Relaxed structures: Fd-3m YPt2(111) on Fm-3m Cu(111)

3 cells of YPt2(111) on 13 of Cu(111), with [1-21] along [3-41]; the film is strained by −2.6% and −2.6% in the plane and +2.1% along its normal. The learned potential PET-MAD placed the film on the substrate, for up to three pairs of terminations. DFT then relaxed up to 6 Å on each side of the interface, with the rest of the substrate held and the rest of the film rigid, and the same atoms of each slab alone.

The interface (78 Cu, 36 Pt and 18 Y atoms), relaxed in r2SCAN+rVV10:
132
Lattice="-2.5239 8.7432 0 -6.3098 -6.5574 0 0 0 38.4" pbc="T T F"
Cu -6.309 -3.648 7.176
Cu -3.785 -3.648 7.176
Cu -7.571 -1.462 7.176
Cu -5.047 -1.462 7.176
Cu -2.523 -1.462 7.176
Cu -6.309 0.724 7.176
Cu -3.785 0.724 7.176
Cu -1.261 0.724 7.176
Cu -7.571 2.909 7.176
Cu -5.047 2.909 7.176
Cu -2.523 2.909 7.176
Cu -3.785 5.095 7.176
Cu -2.523 7.281 7.176
Cu -6.31 -5.106 9.203
Cu -5.048 -2.92 9.203
Cu -6.31 -0.734 9.203
Cu -3.786 -0.734 9.203
Cu -1.262 -0.734 9.203
Cu -7.572 1.452 9.203
Cu -5.048 1.452 9.203
Cu -2.524 1.452 9.203
Cu -6.31 3.638 9.203
Cu -3.786 3.638 9.203
Cu -1.262 3.638 9.203
Cu -5.048 5.823 9.203
Cu -2.524 5.823 9.203
Cu -5.043 -4.369 11.236
Cu -6.305 -2.184 11.236
Cu -3.781 -2.184 11.236
Cu -7.567 0.002 11.236
Cu -5.043 0.002 11.236
Cu -2.519 0.002 11.236
Cu -8.829 2.188 11.236
Cu -6.305 2.188 11.236
Cu -3.781 2.188 11.236
Cu -1.257 2.188 11.236
Cu -5.043 4.374 11.236
Cu -2.519 4.374 11.236
Cu -3.781 6.559 11.236
Cu -6.31 -3.634 13.303
Cu -3.797 -3.622 13.287
Cu -7.579 -1.455 13.304
Cu -5.056 -1.446 13.302
Cu -2.535 -1.435 13.29
Cu -6.324 0.726 13.288
Cu -3.789 0.734 13.281
Cu -1.248 0.733 13.284
Cu -7.575 2.924 13.283
Cu -5.053 2.922 13.272
Cu -2.516 2.919 13.285
Cu -3.788 5.109 13.282
Cu -2.537 7.28 13.288
Cu -1.26 -0.709 15.342
Cu -2.503 1.448 15.298
Cu -7.601 1.476 15.306
Cu -5.072 1.457 15.298
Cu -6.311 3.692 15.304
Cu -3.761 3.651 15.3
Cu -5.034 5.874 15.305
Cu -6.288 -5.062 15.369
Cu -5.051 -2.889 15.37
Cu -6.314 -0.713 15.373
Cu -3.814 -0.697 15.37
Cu -1.26 3.658 15.373
Cu -2.52 5.819 15.373
Cu -3.82 2.134 17.24
Cu -6.331 2.28 17.262
Cu -4.954 4.388 17.264
Cu -6.315 -6.469 17.378
Cu -6.311 -2.173 17.416
Cu -3.723 -2.193 17.365
Cu -2.572 -0.032 17.385
Cu -7.567 0.088 17.37
Cu -1.312 2.156 17.375
Cu -3.71 6.56 17.383
Cu -5.01 -4.319 17.524
Cu -5.085 0.019 17.549
Cu -2.499 4.351 17.541
Pt -4.865 -2.57 19.607
Pt -2.374 -1.81 19.586
Pt -6.732 -0.737 19.625
Pt -1.666 0.756 19.603
Pt -3.569 2.596 19.64
Pt -1.08 3.297 19.629
Pt -2.322 7.603 19.574
Pt -6.085 1.764 19.661
Pt -5.553 4.361 19.659
Y -5.486 -5.135 20.857
Y -4.199 0 20.863
Y -2.984 5.104 20.857
Pt -6.302 -2.201 21.841
Pt -1.257 -0.752 21.805
Pt -5.041 2.901 21.849
Y -3.381 -2.929 22.352
Y -7.152 0.701 22.352
Y -2.099 2.179 22.351
Pt -2.748 -0.393 24.028
Pt -0.227 0.355 24.04
Pt -1.486 4.708 24.046
Pt -3.365 6.54 24.041
Pt -5.888 -3.661 24.054
Pt -5.275 -1.102 24.064
Pt -4.625 1.441 24.054
Pt -6.533 3.247 24.052
Pt -4.014 3.998 24.066
Y -3.361 -2.932 25.688
Y -7.147 0.711 25.688
Y -2.099 2.168 25.688
Pt -5.464 -5.117 26.283
Pt -4.202 -0.017 26.283
Pt -2.94 5.084 26.283
Y -6.307 -2.202 26.808
Y -1.26 -0.745 26.808
Y -5.045 2.898 26.808
Pt -4.405 -4.023 28.517
Pt -3.786 -1.474 28.524
Pt -5.674 0.359 28.518
Pt -3.143 1.077 28.517
Pt -0.626 1.816 28.518
Pt -7.572 2.169 28.524
Pt -2.524 3.627 28.524
Pt -4.412 5.459 28.518
Pt -1.881 6.178 28.517
Y -6.303 -2.2 30.046
Y -1.255 -0.743 30.046
Y -5.041 2.9 30.046
Pt -3.353 -2.929 30.834
Pt -7.139 0.714 30.834
Pt -2.091 2.172 30.834
Y -5.466 -5.118 31.294
Y -4.204 -0.018 31.294
Y -2.942 5.082 31.294

The strained slab of Fd-3m YPt2(111) alone (36 Pt and 18 Y atoms), relaxed in r2SCAN+rVV10:
54
Lattice="-2.5239 8.7432 0 -6.3098 -6.5574 0 0 0 25.6" pbc="T T F"
Pt -4.849 -2.568 6.949
Pt -3.587 2.532 6.949
Pt -2.325 7.632 6.949
Pt -2.352 -1.848 6.978
Pt -6.762 -0.726 6.978
Pt -1.714 0.731 6.978
Pt -6.138 1.795 6.978
Pt -1.09 3.252 6.978
Pt -5.5 4.374 6.978
Y -5.493 -5.115 8.21
Y -4.231 -0.015 8.21
Y -2.969 5.085 8.21
Pt -6.291 -2.212 9.129
Pt -1.243 -0.755 9.129
Pt -5.029 2.888 9.129
Y -3.4 -2.927 9.685
Y -7.186 0.716 9.685
Y -2.139 2.173 9.685
Pt -2.804 -0.367 11.29
Pt -6.59 3.276 11.29
Pt -1.542 4.733 11.29
Pt -5.957 -3.643 11.389
Pt -5.326 -1.104 11.389
Pt -0.278 0.353 11.389
Pt -4.696 1.457 11.389
Pt -4.064 3.996 11.389
Pt -3.433 6.557 11.389
Y -3.372 -2.936 12.996
Y -7.158 0.707 12.996
Y -2.11 2.165 12.996
Pt -5.475 -5.121 13.591
Pt -4.213 -0.02 13.591
Pt -2.951 5.08 13.591
Y -6.318 -2.206 14.116
Y -1.27 -0.749 14.116
Y -5.056 2.894 14.116
Pt -4.415 -4.027 15.825
Pt -3.796 -1.477 15.832
Pt -5.684 0.355 15.826
Pt -3.153 1.074 15.825
Pt -0.636 1.812 15.826
Pt -7.582 2.166 15.832
Pt -2.534 3.623 15.832
Pt -4.422 5.455 15.826
Pt -1.891 6.174 15.825
Y -6.313 -2.204 17.355
Y -1.265 -0.747 17.355
Y -5.051 2.897 17.355
Pt -3.364 -2.932 18.142
Pt -7.149 0.711 18.142
Pt -2.102 2.168 18.142
Y -5.477 -5.122 18.602
Y -4.215 -0.022 18.602
Y -2.953 5.079 18.602

The interface (78 Cu, 36 Pt and 18 Y atoms), relaxed in r2SCAN+rVV10:
132
Lattice="-2.5239 8.7432 0 -6.3098 -6.5574 0 0 0 38.4" pbc="T T F"
Cu -6.309 -3.648 7.336
Cu -3.785 -3.648 7.336
Cu -7.571 -1.462 7.336
Cu -5.047 -1.462 7.336
Cu -2.523 -1.462 7.336
Cu -6.309 0.724 7.336
Cu -3.785 0.724 7.336
Cu -1.261 0.724 7.336
Cu -7.571 2.909 7.336
Cu -5.047 2.909 7.336
Cu -2.523 2.909 7.336
Cu -3.785 5.095 7.336
Cu -2.523 7.281 7.336
Cu -6.31 -5.106 9.363
Cu -5.048 -2.92 9.363
Cu -6.31 -0.734 9.363
Cu -3.786 -0.734 9.363
Cu -1.262 -0.734 9.363
Cu -7.572 1.452 9.363
Cu -5.048 1.452 9.363
Cu -2.524 1.452 9.363
Cu -6.31 3.638 9.363
Cu -3.786 3.638 9.363
Cu -1.262 3.638 9.363
Cu -5.048 5.823 9.363
Cu -2.524 5.823 9.363
Cu -5.043 -4.369 11.396
Cu -6.305 -2.184 11.396
Cu -3.781 -2.184 11.396
Cu -7.567 0.002 11.396
Cu -5.043 0.002 11.396
Cu -2.519 0.002 11.396
Cu -8.829 2.188 11.396
Cu -6.305 2.188 11.396
Cu -3.781 2.188 11.396
Cu -1.257 2.188 11.396
Cu -5.043 4.374 11.396
Cu -2.519 4.374 11.396
Cu -3.781 6.559 11.396
Cu -3.776 -3.644 13.45
Cu -5.067 -1.458 13.434
Cu -2.523 -1.446 13.425
Cu -6.305 0.737 13.45
Cu -3.783 0.745 13.429
Cu -1.252 0.741 13.444
Cu -2.521 2.959 13.431
Cu -3.784 5.114 13.45
Cu -2.519 7.278 13.439
Cu -6.319 -3.644 13.472
Cu -7.57 -1.445 13.457
Cu -7.581 2.933 13.47
Cu -5.057 2.921 13.455
Cu -3.834 -0.73 15.425
Cu -1.221 -0.729 15.448
Cu -2.525 1.58 15.405
Cu -5.018 -2.92 15.464
Cu -6.317 -0.693 15.52
Cu -7.606 1.467 15.468
Cu -5.035 1.452 15.5
Cu -6.333 3.658 15.538
Cu -3.815 3.668 15.494
Cu -1.256 3.68 15.548
Cu -2.53 5.825 15.536
Cu -5.02 5.88 15.49
Cu -6.345 -5.065 15.613
Cu -2.52 0.12 17.188
Cu -6.359 2.095 17.45
Cu -6.179 -2.186 17.468
Cu -3.643 -2.096 17.54
Cu -5.013 4.474 17.526
Cu -7.543 -0.007 17.576
Cu -3.893 2.164 17.608
Cu -2.599 4.347 17.59
Cu -6.311 -6.442 17.679
Cu -5.037 -4.28 17.675
Cu -5.012 -0.031 17.73
Cu -3.688 6.631 17.701
Cu -1.317 2.243 17.783
Y -2.347 -0.263 19.699
Pt -4.512 -2.555 19.839
Y -7.352 -1.735 19.814
Y -6.075 3.318 19.791
Pt -8.213 1.119 19.854
Pt -3.025 2.727 19.89
Y -6.506 -4.672 20.679
Y -5.267 0.424 20.739
Y -4.002 5.561 20.67
Pt -3.331 -1.424 22.203
Pt -0.812 -0.619 22.239
Pt -2.769 1.161 22.242
Pt -4.59 3.017 22.23
Pt -4.019 -3.933 22.282
Pt -5.849 -2.083 22.302
Pt -7.82 -0.296 22.297
Pt -7.124 2.216 22.267
Pt -2.067 3.669 22.35
Y -3.972 5.53 23.947
Y -6.49 -4.681 23.953
Y -5.217 0.433 23.971
Pt -7.322 -1.739 24.533
Pt -2.292 -0.31 24.49
Pt -6.056 3.337 24.504
Y -4.377 -2.487 25.085
Y -8.163 1.156 25.085
Y -3.115 2.613 25.085
Pt -5.008 -5.038 26.738
Pt -6.902 -3.218 26.738
Pt -1.855 -1.761 26.738
Pt -6.27 -0.669 26.742
Pt -3.746 0.062 26.738
Pt -1.222 0.788 26.742
Pt -5.64 1.882 26.738
Pt -5.008 4.431 26.742
Pt -2.484 5.162 26.738
Y -4.374 -2.488 28.448
Y -8.159 1.155 28.448
Y -3.112 2.613 28.448
Pt -6.476 -4.671 28.93
Pt -5.215 0.429 28.93
Pt -3.953 5.529 28.93
Y -7.321 -1.761 29.917
Y -2.273 -0.303 29.917
Y -6.059 3.34 29.917
Pt -6.055 -6.153 31.107
Pt -5.418 -3.57 31.114
Pt -2.926 -2.85 31.108
Pt -4.793 -1.053 31.107
Pt -6.712 0.793 31.108
Pt -4.156 1.53 31.114
Pt -1.664 2.25 31.108
Pt -3.531 4.047 31.107
Pt -2.893 6.63 31.114

The strained slab of Fd-3m YPt2(111) alone (36 Pt and 18 Y atoms), relaxed in r2SCAN+rVV10:
54
Lattice="-2.5239 8.7432 0 -6.3098 -6.5574 0 0 0 25.6" pbc="T T F"
Y -7.351 -1.717 6.952
Y -2.304 -0.26 6.958
Y -6.088 3.382 6.955
Pt -4.481 -2.495 7.475
Pt -8.264 1.145 7.475
Pt -3.221 2.602 7.475
Y -6.483 -4.619 8.257
Y -5.223 0.478 8.256
Y -3.959 5.579 8.256
Pt -3.269 -1.294 9.633
Pt -7.054 2.349 9.633
Pt -2.006 3.806 9.63
Pt -3.886 -3.858 9.812
Pt -7.672 -0.215 9.815
Pt -2.624 1.243 9.814
Pt -5.787 -2.056 9.864
Pt -0.74 -0.599 9.861
Pt -4.524 3.044 9.864
Y -6.478 -4.649 11.494
Y -5.216 0.451 11.494
Y -3.954 5.552 11.494
Pt -7.381 -1.772 12.026
Pt -2.332 -0.315 12.026
Pt -6.119 3.329 12.026
Y -4.395 -2.48 12.605
Y -8.181 1.163 12.605
Y -3.133 2.62 12.605
Pt -5.026 -5.031 14.258
Pt -6.92 -3.211 14.258
Pt -1.872 -1.754 14.258
Pt -6.288 -0.662 14.262
Pt -3.764 0.069 14.258
Pt -1.24 0.795 14.262
Pt -5.658 1.889 14.258
Pt -5.026 4.438 14.262
Pt -2.502 5.169 14.258
Y -4.391 -2.481 15.968
Y -8.177 1.162 15.968
Y -3.129 2.619 15.968
Pt -6.494 -4.665 16.45
Pt -5.232 0.436 16.45
Pt -3.97 5.536 16.45
Y -7.339 -1.754 17.437
Y -2.291 -0.297 17.437
Y -6.077 3.346 17.437
Pt -6.073 -6.146 18.627
Pt -5.435 -3.563 18.634
Pt -2.944 -2.843 18.628
Pt -4.811 -1.046 18.627
Pt -6.73 0.8 18.628
Pt -4.173 1.537 18.634
Pt -1.682 2.257 18.628
Pt -3.549 4.054 18.627
Pt -2.911 6.637 18.634

The interface (78 Cu, 36 Pt and 18 Y atoms), relaxed in r2SCAN+rVV10:
132
Lattice="-2.5239 8.7432 0 -6.3098 -6.5574 0 0 0 38.4" pbc="T T F"
Cu -6.309 -3.648 6.632
Cu -3.785 -3.648 6.632
Cu -7.571 -1.462 6.632
Cu -5.047 -1.462 6.632
Cu -2.523 -1.462 6.632
Cu -6.309 0.724 6.632
Cu -3.785 0.724 6.632
Cu -1.261 0.724 6.632
Cu -7.571 2.909 6.632
Cu -5.047 2.909 6.632
Cu -2.523 2.909 6.632
Cu -3.785 5.095 6.632
Cu -2.523 7.281 6.632
Cu -6.31 -5.106 8.659
Cu -5.048 -2.92 8.659
Cu -6.31 -0.734 8.659
Cu -3.786 -0.734 8.659
Cu -1.262 -0.734 8.659
Cu -7.572 1.452 8.659
Cu -5.048 1.452 8.659
Cu -2.524 1.452 8.659
Cu -6.31 3.638 8.659
Cu -3.786 3.638 8.659
Cu -1.262 3.638 8.659
Cu -5.048 5.823 8.659
Cu -2.524 5.823 8.659
Cu -5.043 -4.369 10.692
Cu -6.305 -2.184 10.692
Cu -3.781 -2.184 10.692
Cu -7.567 0.002 10.692
Cu -5.043 0.002 10.692
Cu -2.519 0.002 10.692
Cu -8.829 2.188 10.692
Cu -6.305 2.188 10.692
Cu -3.781 2.188 10.692
Cu -1.257 2.188 10.692
Cu -5.043 4.374 10.692
Cu -2.519 4.374 10.692
Cu -3.781 6.559 10.692
Cu -6.318 -3.619 12.735
Cu -3.788 -3.637 12.743
Cu -5.049 -1.438 12.746
Cu -2.539 -1.437 12.741
Cu -6.315 0.745 12.723
Cu -1.258 0.742 12.735
Cu -5.057 2.933 12.747
Cu -2.535 2.924 12.737
Cu -3.784 5.124 12.738
Cu -2.529 7.297 12.748
Cu -7.579 -1.442 12.755
Cu -3.789 0.743 12.754
Cu -7.576 2.934 12.754
Cu -6.327 -5.015 14.778
Cu -5.041 -2.888 14.763
Cu -6.322 -0.666 14.769
Cu -3.806 -0.677 14.825
Cu -1.296 -0.705 14.768
Cu -7.566 1.478 14.77
Cu -5.083 1.487 14.777
Cu -2.497 1.469 14.773
Cu -6.335 3.665 14.826
Cu -3.804 3.704 14.761
Cu -1.315 3.655 14.784
Cu -5.062 5.865 14.768
Cu -2.522 5.862 14.823
Cu -6.284 -6.484 16.662
Cu -6.333 -2.138 16.664
Cu -3.759 2.205 16.659
Cu -3.76 -2.139 16.825
Cu -5.048 4.429 16.83
Cu -3.787 6.588 16.825
Cu -5.045 -4.322 16.918
Cu -7.558 0.043 16.929
Cu -2.507 0.045 16.929
Cu -5.038 0.053 16.929
Cu -6.307 2.229 16.938
Cu -2.515 4.411 16.917
Cu -1.254 2.232 17.027
Y -5.464 -2.152 19.16
Y -4.162 2.939 19.161
Y -2.916 8.075 19.163
Pt -6.133 -4.825 20.692
Pt -2.787 -1.392 20.71
Pt -7.441 -0.208 20.73
Pt -4.874 0.266 20.678
Pt -2.387 1.242 20.74
Pt -6.571 2.252 20.704
Pt -1.533 3.707 20.717
Pt -6.177 4.892 20.738
Pt -3.614 5.368 20.684
Y -5.477 -2.132 22.38
Y -4.22 2.968 22.381
Y -2.956 8.066 22.382
Pt -3.401 0.038 22.904
Pt -7.181 3.673 22.905
Pt -2.131 5.141 22.904
Y -6.324 0.774 23.487
Y -1.276 2.234 23.489
Y -5.062 5.876 23.486
Pt -5.076 -3.598 25.149
Pt -6.968 -1.775 25.149
Pt -1.92 -0.318 25.149
Pt -3.814 1.502 25.149
Pt -5.706 3.325 25.149
Pt -2.552 6.602 25.149
Pt -4.443 -1.048 25.153
Pt -8.229 2.595 25.153
Pt -3.181 4.052 25.153
Y -6.338 0.768 26.778
Y -1.29 2.225 26.778
Y -5.076 5.868 26.778
Pt -5.499 -2.144 27.366
Pt -4.237 2.956 27.366
Pt -2.975 8.056 27.366
Y -3.395 0.042 27.953
Y -7.181 3.685 27.953
Y -2.133 5.143 27.953
Pt -6.554 -3.248 29.563
Pt -4.019 -2.501 29.57
Pt -5.932 -0.68 29.563
Pt -0.885 0.777 29.563
Pt -7.805 1.142 29.57
Pt -5.292 1.853 29.563
Pt -2.757 2.599 29.57
Pt -4.67 4.42 29.563
Pt -4.03 6.953 29.563
Y -3.393 0.036 31.317
Y -7.179 3.679 31.317
Y -2.131 5.136 31.317
Pt -6.335 0.775 31.842
Pt -1.287 2.232 31.842
Pt -5.073 5.875 31.842

The strained slab of Fd-3m YPt2(111) alone (36 Pt and 18 Y atoms), relaxed in r2SCAN+rVV10:
54
Lattice="-2.5239 8.7432 0 -6.3098 -6.5574 0 0 0 25.92" pbc="T T F"
Y -5.405 -2.155 6.661
Y -4.143 2.945 6.661
Y -2.881 8.045 6.661
Pt -6.015 -4.489 8.076
Pt -3.096 -1.508 8.147
Pt -7.141 -0.472 8.133
Pt -4.753 0.611 8.076
Pt -2.093 0.985 8.133
Pt -6.882 2.135 8.147
Pt -1.834 3.592 8.147
Pt -5.879 4.628 8.133
Pt -3.492 5.711 8.076
Y -5.453 -2.171 9.838
Y -4.191 2.93 9.838
Y -2.929 8.03 9.838
Pt -3.381 0.039 10.331
Pt -7.167 3.682 10.331
Pt -2.119 5.139 10.331
Y -6.3 0.749 10.935
Y -1.252 2.206 10.935
Y -5.038 5.849 10.935
Pt -5.049 -3.613 12.588
Pt -6.941 -1.79 12.588
Pt -4.416 -1.062 12.592
Pt -1.893 -0.333 12.588
Pt -3.787 1.488 12.588
Pt -8.202 2.581 12.592
Pt -5.678 3.31 12.588
Pt -3.154 4.038 12.592
Pt -2.525 6.588 12.588
Y -6.311 0.754 14.218
Y -1.263 2.211 14.218
Y -5.049 5.854 14.218
Pt -5.471 -2.159 14.805
Pt -4.209 2.941 14.805
Pt -2.947 8.042 14.805
Y -3.368 0.028 15.392
Y -7.154 3.671 15.392
Y -2.106 5.128 15.392
Pt -6.526 -3.262 17.002
Pt -3.992 -2.516 17.009
Pt -5.905 -0.694 17.003
Pt -0.857 0.763 17.003
Pt -7.778 1.127 17.009
Pt -5.264 1.838 17.002
Pt -2.73 2.584 17.009
Pt -4.643 4.406 17.003
Pt -4.002 6.939 17.002
Y -3.365 0.021 18.756
Y -7.151 3.664 18.756
Y -2.103 5.121 18.756
Pt -6.308 0.76 19.282
Pt -1.26 2.218 19.282
Pt -5.045 5.861 19.282
